Relaxed crystal structures

La2PtZn (P21/m), relaxed in revTPSS:
{"group": "P2_1/m", "cell": {"a": 6.083, "b": 4.575, "c": 7.902, "beta": 111.96}, "sites": [["La", "2e", 0.2116, 0.25, 0.4304], ["La", "2e", 0.2311, 0.25, 0.9198], ["Pt", "2e", 0.623, 0.25, 0.2866], ["Zn", "2e", 0.6535, 0.25, 0.787]]}

LiPtZn3 (Cmcm), relaxed in r2SCAN:
{"group": "Cmcm", "cell": {"a": 3.976, "b": 17.42, "c": 3.969}, "sites": [["Li", "4c", 0, 0.1533, 0.25], ["Pt", "4c", 0, 0.3492, 0.25], ["Zn", "4c", 0, 0.5524, 0.25], ["Zn", "4c", 0, 0.7507, 0.25], ["Zn", "4c", 0, 0.9481, 0.25]]}

LiPtZn3 (P213), relaxed in r2SCAN:
{"group": "P2_13", "cell": {"a": 6.535}, "sites": [["Li", "4a", 0.0569, 0.0569, 0.0569], ["Pt", "4a", 0.6991, 0.6991, 0.6991], ["Zn", "12b", 0.1282, 0.1901, 0.4444]]}

Y2PtSi2 (C2/m), relaxed in r2SCAN:
{"group": "C2/m", "cell": {"a": 10.365, "b": 4.277, "c": 10.233, "beta": 118.26}, "sites": [["Y", "4i", 0.0096, 0, 0.3259], ["Y", "4i", 0.1903, 0, 0.1064], ["Pt", "4i", 0.269, 0, 0.6562], ["Si", "4i", 0.3596, 0, 0.4434], ["Si", "4i", 0.4874, 0, 0.114]]}
